Relaxed surfaces of Sc15C19 (P4/mnc)

Miller indices refer to the conventional cell with roughly a = 7.5 Å, c = 14.6 Å. A slab's termination, or an adsorbate's site, needn't be the most stable one. Unless it was free, the lattice is the bulk crystal's, which may come from another functional.

A (100) slab with CO added as an adsorbate (C39OSc30), relaxed in RPBE with the first 42 atoms held:
70
Lattice="7.6078 0 0 0 14.7594 0 0 0 23.3033" pbc="T T F"
C 6.61 0 6.284
Sc 6.718 2.105 6.296
Sc 6.718 12.654 6.296
C 4.533 2.481 6.916
C 4.533 12.278 6.916
Sc 4.546 0 7.073
C 4.903 3.731 7.279
C 4.903 11.029 7.279
Sc 2.298 2.155 7.74
Sc 2.298 12.605 7.74
C 2.387 0 7.812
C 5.392 4.834 7.841
C 5.392 9.925 7.841
Sc 5.554 7.38 7.989
C 0.079 2.43 8.287
C 0.079 12.33 8.287
Sc 0.045 0 8.361
C 7.589 7.38 8.617
Sc 7.577 4.953 8.665
Sc 7.577 9.806 8.665
Sc 5.465 2.222 9.119
Sc 5.465 12.538 9.119
C 5.343 0 9.227
C 2.247 4.991 9.39
Sc 2.153 7.38 9.448
C 2.247 9.769 9.39
C 2.607 3.746 9.686
C 2.607 11.013 9.686
C 3.074 2.485 9.92
C 4.556 7.38 9.941
C 3.074 12.274 9.92
Sc 3.099 0 9.953
Sc 4.539 5.227 10.161
Sc 4.539 9.532 10.161
Sc 0.735 2.153 10.642
Sc 0.735 12.607 10.642
C 0.753 0 10.863
C 6.878 4.894 10.884
Sc 6.903 7.38 10.851
C 6.878 9.865 10.884
C 6.411 3.634 11.117
C 6.411 11.126 11.117
Sc 5.972 0 11.348
C 6.065 2.381 11.418
C 6.065 12.378 11.418
Sc 1.634 5.156 11.65
C 1.553 7.38 11.643
Sc 1.634 9.603 11.65
Sc 3.793 2.384 12.12
Sc 3.793 12.376 12.12
C 3.781 0 12.192
Sc 3.879 7.38 12.393
C 3.865 4.974 12.516
C 3.865 9.786 12.516
Sc 1.756 0 12.821
C 1.626 2.587 13.024
Sc 6.095 5.213 13.047
C 6.15 7.38 13.026
Sc 6.095 9.546 13.047
C 1.626 12.172 13.024
C 1.068 3.684 13.526
C 1.068 11.075 13.526
Sc 0.697 7.38 13.719
C 0.714 4.948 13.875
C 0.714 9.811 13.875
Sc 2.893 5.033 14.392
Sc 2.893 9.726 14.392
C 2.867 7.38 14.76
C 3.471 7.38 15.922
O 4.031 7.38 16.989
